Relaxed structures: Pnnm FeP2(010) on Cmcm Ta3N5(110)

4 cells of FeP2(010) on 1 of Ta3N5(110), with [001] along [1-10]; the film is strained by +4.4% and +1.0% in the plane and −0.8% along its normal. The learned potential PET-MAD placed the film on the substrate, for up to three pairs of terminations. DFT then relaxed up to 6 Å on each side of the interface, with the rest of the substrate held and the rest of the film rigid, and the same atoms of each slab alone.

The strained slab of Pnnm FeP2(010) alone (32 Fe and 64 P atoms), relaxed in r2SCAN+rVV10:
96
Lattice="5.4743 0 0 0 10.272 0 0 0 34.56" pbc="T T F"
P 0.501 0.375 6.786
P 3.239 0.375 6.787
P 0.502 5.511 6.787
P 3.24 5.511 6.787
Fe 1.87 1.944 7.653
Fe 4.607 1.944 7.653
Fe 1.871 7.08 7.654
Fe 4.608 7.08 7.653
P 0.502 3.701 8.199
P 3.239 3.7 8.199
P 0.503 8.837 8.199
P 3.24 8.836 8.199
P 1.87 1.102 9.608
P 4.607 1.102 9.608
P 1.871 6.238 9.608
P 4.608 6.238 9.608
Fe 0.503 4.566 10.314
Fe 3.24 4.566 10.314
Fe 0.502 9.702 10.314
Fe 3.239 9.702 10.314
P 1.871 2.892 11.031
P 4.608 2.892 11.031
P 1.87 8.028 11.031
P 4.607 8.028 11.031
P 0.503 0.304 12.386
P 3.24 0.304 12.386
P 0.503 5.44 12.386
P 3.24 5.44 12.386
Fe 1.871 1.98 13.101
Fe 4.608 1.98 13.101
Fe 1.871 7.116 13.101
Fe 4.608 7.116 13.101
P 0.504 3.661 13.817
P 3.242 3.661 13.817
P 0.504 8.797 13.817
P 3.242 8.797 13.817
P 1.876 1.092 15.169
P 4.613 1.092 15.169
P 1.876 6.228 15.169
P 4.613 6.228 15.169
Fe 0.508 4.551 15.887
Fe 3.245 4.551 15.887
Fe 0.508 9.687 15.887
Fe 3.245 9.687 15.887
P 1.875 2.871 16.603
P 4.612 2.871 16.603
P 1.875 8.007 16.603
P 4.612 8.007 16.603
P 0.503 0.304 17.96
P 3.24 0.304 17.96
P 0.503 5.44 17.96
P 3.24 5.44 17.96
Fe 1.871 1.98 18.676
Fe 4.608 1.98 18.676
Fe 1.871 7.116 18.676
Fe 4.608 7.116 18.676
P 0.504 3.661 19.392
P 3.242 3.661 19.392
P 0.504 8.797 19.392
P 3.242 8.797 19.392
P 1.876 1.092 20.743
P 4.613 1.092 20.743
P 1.876 6.228 20.743
P 4.613 6.228 20.743
Fe 0.508 4.551 21.462
Fe 3.245 4.551 21.462
Fe 0.508 9.687 21.462
Fe 3.245 9.687 21.462
P 1.875 2.871 22.177
P 4.612 2.871 22.177
P 1.875 8.007 22.177
P 4.612 8.007 22.177
P 0.508 0.325 23.515
P 3.245 0.325 23.515
P 0.508 5.461 23.515
P 3.245 5.461 23.515
Fe 1.875 1.986 24.234
Fe 4.612 1.986 24.234
Fe 1.875 7.122 24.234
Fe 4.612 7.122 24.234
P 0.507 3.659 24.901
P 3.245 3.659 24.901
P 0.507 8.795 24.901
P 3.245 8.795 24.901
P 1.874 1.03 26.311
P 4.612 1.03 26.311
P 1.874 6.166 26.311
P 4.612 6.166 26.311
Fe 0.508 4.464 26.882
Fe 3.245 4.464 26.882
Fe 0.508 9.6 26.882
Fe 3.245 9.6 26.882
P 1.87 2.892 27.612
P 4.607 2.892 27.612
P 1.87 8.028 27.612
P 4.607 8.028 27.612
